Relaxed surfaces of InSnRh6Al4 (P4/mmm)

Miller indices refer to the conventional cell with roughly a = 4.2 Å, c = 9.8 Å. A slab's termination, or an adsorbate's site, needn't be the most stable one. Unless it was free, the lattice is the bulk crystal's, which may come from another functional.

A (001) slab (4 Al, 1 In, 6 Rh and 1 Sn atoms), relaxed in RPBE with the first 6 atoms held:
12
Lattice="4.2625 0 0 0 4.2625 0 0 0 22.34" pbc="T T F"
Sn 2.131 2.131 5.696
In 0 0 6.009
Rh 2.131 0 7.881
Rh 0 2.131 7.881
Al 0 0 9.341
Al 2.131 2.131 9.352
Rh 2.131 0 10.857
Rh 0 2.131 10.857
Al 0 0 12.447
Al 2.131 2.131 12.444
Rh 2.131 0 13.759
Rh 0 2.131 13.759

A (001) slab with CO added as an adsorbate (8 Al, 1 C, 2 In, 1 O, 12 Rh and 2 Sn atoms), relaxed in RPBE with the first 12 atoms held:
26
Lattice="4.2625 4.2625 0 -4.2625 4.2625 0 0 0 22.34" pbc="T T F"
Sn -2.131 2.131 5.696
Sn 2.131 2.131 5.696
In 0 0 6.009
In 0 4.263 6.009
Rh 0 2.131 7.881
Rh -2.131 4.263 7.881
Rh 2.131 4.263 7.881
Rh 0 6.394 7.881
Al 0 0 9.341
Al 0 4.263 9.341
Al -2.131 2.131 9.352
Al 2.131 2.131 9.352
Rh 0 2.131 10.888
Rh -2.131 4.262 10.858
Rh 2.131 4.263 10.858
Rh 0 6.394 10.861
Al -0.001 4.27 12.444
Al -2.125 6.394 12.441
Al 2.124 6.394 12.442
Al -0.001 8.518 12.444
Rh -0.002 2.131 13.834
Rh -2.132 4.263 13.767
Rh 2.13 4.262 13.767
Rh -0.001 6.394 13.763
C -0.013 2.131 15.714
O -0.022 2.131 16.876
